Relaxed point defects in BiAg2O4 (I41/a)

Each is one defect in a periodic cell, named by the atoms that it adds and removes. Nearby atoms may have rearranged, and its site needn't be the most stable one. Unless it was free, the lattice is the bulk crystal's, which may come from another functional.

One O vacancy (Ag20Bi10O39, net moment 2.5 μB), relaxed in r2SCAN:
69
Lattice="0 0 10.294 -9.0192 -3.0064 -5.147 3.0064 -9.0192 5.147" pbc="T T T"
Ag -8.79 -2.972 -4.962
O -8.032 -5.798 -3.351
Ag -4.562 -1.53 -2.566
O -7.055 -3.43 -1.926
O -4.163 -2.444 -0.785
Ag -6.002 -9.023 0.008
Ag -6.055 -5.979 -0.041
Ag -6.047 -3.006 -0.045
O -4.247 -5.374 0.704
O -7.898 -3.576 0.785
O -1.803 -3.617 0.761
Bi -2.919 -1.463 1.25
Bi -3.071 -7.602 1.265
O -5.11 -8.623 1.796
O -6.979 -6.277 1.776
O -0.85 -6.269 1.84
O -5.063 -2.692 1.863
O -0.934 -0.468 1.939
Ag -4.557 -10.571 2.433
Ag -7.51 -4.487 2.575
Ag -4.508 -4.525 2.554
Ag -1.501 -4.496 2.587
O -2.166 -8.74 3.307
O -4.001 -6.367 3.257
O -2.17 -2.726 3.322
O -7.867 -2.691 3.423
Bi -0.019 -1.409 3.84
Bi 0.083 -7.557 3.87
Bi -5.988 -7.53 3.878
O 1.081 -9.57 4.407
O -7.222 -5.406 4.361
O -1.189 -5.311 4.419
O -4.783 -3.653 4.385
O 1.214 -3.718 4.391
O -4.847 -9.441 4.572
Ag -3.048 -5.997 5.139
Ag -2.969 -9.002 5.176
Ag -3.018 -3.014 5.165
O 1.17 -6.556 5.85
O -1.146 -8.392 5.867
O -5.002 -6.545 5.859
O -1.254 -2.36 5.948
Bi -5.969 -10.533 6.351
Bi -0.016 -4.532 6.384
Bi -6.032 -4.639 6.492
O -3.723 -9.376 7.027
O -2.065 -5.693 7.011
O -3.898 -3.33 6.995
Ag -4.497 -7.515 7.715
Ag -1.471 -7.507 7.707
Ag 1.524 -7.514 7.745
Ag -1.551 -1.452 7.768
O -0.889 -9.335 8.394
O -5.163 -5.61 8.4
O -6.88 -9.374 8.491
O 0.81 -5.653 8.46
O -1.006 -3.257 8.491
Bi -2.893 -10.532 8.807
Bi -3.032 -4.474 8.991
O -4.184 -8.446 9.606
O 1.979 -8.425 9.635
O -1.803 -6.672 9.552
Ag 0.004 -9.019 10.324
Ag -0.034 -6.007 10.282
Ag -0.004 -2.993 10.275
O 1.762 -5.442 11.022
O -1.911 -9.671 11.08
O 0.954 -8.653 12.199
Ag 1.512 -4.588 12.874
